Relaxed point defects in Bi4GeSe7 (P-3m1)

Each is one defect in a periodic cell, named by the atoms that it adds and removes. Nearby atoms may have rearranged, and its site needn't be the most stable one. Unless it was free, the lattice is the bulk crystal's, which may come from another functional.

One interstitial Zn atom (Bi28Ge7Se49Zn, charge +2), relaxed in r2SCAN+rVV10:
85
Lattice="8.2271 7.1249 0 10.2839 -3.5624 0 2.0568 3.5624 -22.8264" pbc="T T T"
Se 4.121 4.738 -21.38
Se 8.232 4.735 -21.375
Se 12.347 4.727 -21.366
Se 10.282 8.298 -21.369
Se 10.237 1.182 -21.319
Se 16.505 4.75 -21.311
Se 14.407 8.261 -21.33
Bi 4.103 2.319 -19.47
Bi 8.362 2.305 -19.482
Bi 12.336 2.386 -19.474
Bi 18.419 5.842 -19.479
Bi 6.231 5.917 -19.471
Bi 14.394 6.046 -19.484
Bi 10.3 5.918 -19.345
Se 12.396 -0.002 -17.801
Se 6.107 3.542 -17.797
Se 10.314 3.514 -17.814
Se 14.409 3.473 -17.818
Se 8.218 7.074 -17.808
Se 12.354 7.109 -17.812
Se 16.457 7.093 -17.844
Zn 4.121 4.715 -16.928
Se 6.138 1.196 -14.861
Se 10.261 1.245 -14.866
Se 8.204 4.791 -14.872
Se 12.322 4.764 -14.866
Se 16.467 4.772 -14.866
Se 10.288 8.347 -14.87
Se 14.384 1.225 -14.568
Bi 8.176 2.39 -13.296
Bi 14.4 5.923 -13.292
Bi 10.268 5.956 -13.313
Bi 18.511 5.982 -13.295
Bi 4.099 2.263 -13.18
Bi 12.196 2.457 -13.174
Bi 6.281 6.023 -13.179
Se 8.217 0.009 -11.34
Se 12.325 0.005 -11.317
Se 6.16 3.572 -11.318
Se 10.239 3.587 -11.324
Se 14.382 3.571 -11.316
Se 12.331 7.101 -11.324
Se 8.242 7.159 -11.325
Bi 6.172 1.193 -9.396
Bi 10.269 1.182 -9.394
Bi 14.385 1.187 -9.399
Bi 12.33 4.733 -9.358
Bi 8.2 4.764 -9.357
Bi 16.437 4.763 -9.394
Bi 2.065 1.199 -9.349
Se 10.271 -1.192 -7.817
Se 4.116 2.364 -7.813
Se 8.212 2.367 -7.818
Se 12.327 2.351 -7.815
Se 6.15 5.932 -7.815
Se 10.27 5.922 -7.802
Se 14.386 5.926 -7.82
Se 4.115 0.02 -5.176
Se 8.232 0.02 -5.18
Se 12.355 0.023 -5.169
Se 6.173 3.586 -5.171
Se 10.292 3.589 -5.178
Se 14.403 3.587 -5.179
Se 8.227 7.152 -5.176
Bi 2.061 1.197 -3.632
Bi 6.168 1.192 -3.632
Bi 10.289 1.19 -3.629
Bi 14.412 1.196 -3.616
Bi 12.347 4.748 -3.627
Bi 8.238 4.766 -3.631
Bi 16.448 4.761 -3.627
Se 6.181 -1.187 -1.626
Se 10.306 -1.168 -1.626
Se 4.129 2.371 -1.628
Se 8.235 2.377 -1.633
Se 12.344 2.392 -1.633
Se 16.469 2.386 -1.627
Se 10.282 5.938 -1.614
Ge 14.413 3.554 -0.169
Ge 8.235 0.029 -0.142
Ge 12.243 -0.048 -0.127
Ge 4.162 0.082 -0.131
Ge 10.285 3.539 -0.146
Ge 6.195 3.551 -0.133
Ge 8.321 7.034 -0.128

One interstitial Zn atom (Bi28Ge7Se49Zn), relaxed in r2SCAN+rVV10:
85
Lattice="8.2271 7.1249 0 10.2839 -3.5624 0 2.0568 3.5624 -22.8264" pbc="T T T"
Ge 12.322 0.01 -22.797
Ge 6.172 3.564 -22.802
Ge 10.281 3.577 -22.807
Ge 14.395 3.574 -22.814
Ge 8.215 7.136 -22.801
Ge 12.343 7.123 -22.805
Ge 16.46 7.132 -22.819
Se 10.28 1.18 -21.265
Se 4.107 4.739 -21.259
Se 8.221 4.745 -21.265
Se 12.331 4.739 -21.263
Se 16.448 4.736 -21.262
Se 10.275 8.308 -21.259
Se 14.385 8.307 -21.258
Bi 4.117 2.369 -19.312
Bi 8.226 2.368 -19.304
Bi 12.346 2.365 -19.307
Bi 6.172 5.931 -19.305
Bi 10.287 5.93 -19.304
Bi 14.399 5.928 -19.305
Bi 18.517 5.929 -19.306
Se 12.335 -0.025 -17.739
Se 6.17 3.533 -17.736
Se 10.283 3.537 -17.742
Se 14.399 3.538 -17.736
Se 8.226 7.099 -17.737
Se 12.341 7.099 -17.74
Se 16.45 7.101 -17.742
Se 6.187 1.174 -15.051
Se 10.259 1.214 -15.055
Se 14.402 1.193 -15.073
Se 8.237 4.743 -15.072
Se 12.361 4.765 -15.077
Se 16.484 4.771 -15.063
Se 10.277 8.326 -15.073
Bi 4.108 2.347 -13.511
Bi 8.221 2.375 -13.486
Bi 12.342 2.393 -13.523
Bi 6.193 5.933 -13.525
Bi 10.291 5.933 -13.492
Bi 14.414 5.919 -13.491
Bi 18.522 5.947 -13.497
Se 8.237 -0.019 -11.56
Se 10.31 3.566 -11.573
Se 8.239 7.102 -11.592
Se 12.34 7.103 -11.587
Se 12.404 0.033 -11.525
Se 14.415 3.486 -11.525
Se 6.101 3.565 -11.526
Zn 14.405 1.186 -10.537
Bi 6.167 1.127 -9.611
Bi 2.079 1.177 -9.627
Bi 10.278 1.209 -9.606
Bi 8.226 4.741 -9.629
Bi 12.344 4.715 -9.588
Bi 16.517 4.72 -9.594
Se 10.272 5.924 -8.087
Se 10.326 -1.161 -8.039
Se 8.177 2.336 -8.045
Se 14.453 5.858 -8.032
Bi 14.404 1.178 -7.875
Se 4.116 1.899 -7.863
Se 11.929 2.585 -7.818
Se 6.608 6.126 -7.839
Se 8.219 0.036 -5.1
Se 12.32 0.024 -5.06
Se 6.171 3.584 -5.063
Se 14.388 3.599 -5.078
Se 4.102 -0.013 -5.049
Se 10.229 3.629 -5.05
Se 8.26 7.185 -5.043
Bi 2.059 1.198 -3.462
Bi 6.161 1.184 -3.499
Bi 10.251 1.214 -3.501
Bi 14.384 1.203 -3.495
Bi 8.215 4.784 -3.47
Bi 12.316 4.764 -3.483
Bi 16.454 4.778 -3.507
Se 6.167 -1.175 -1.529
Se 10.276 -1.168 -1.537
Se 4.126 2.398 -1.521
Se 8.225 2.389 -1.532
Se 12.333 2.375 -1.521
Se 16.433 2.41 -1.519
Se 10.282 5.946 -1.525
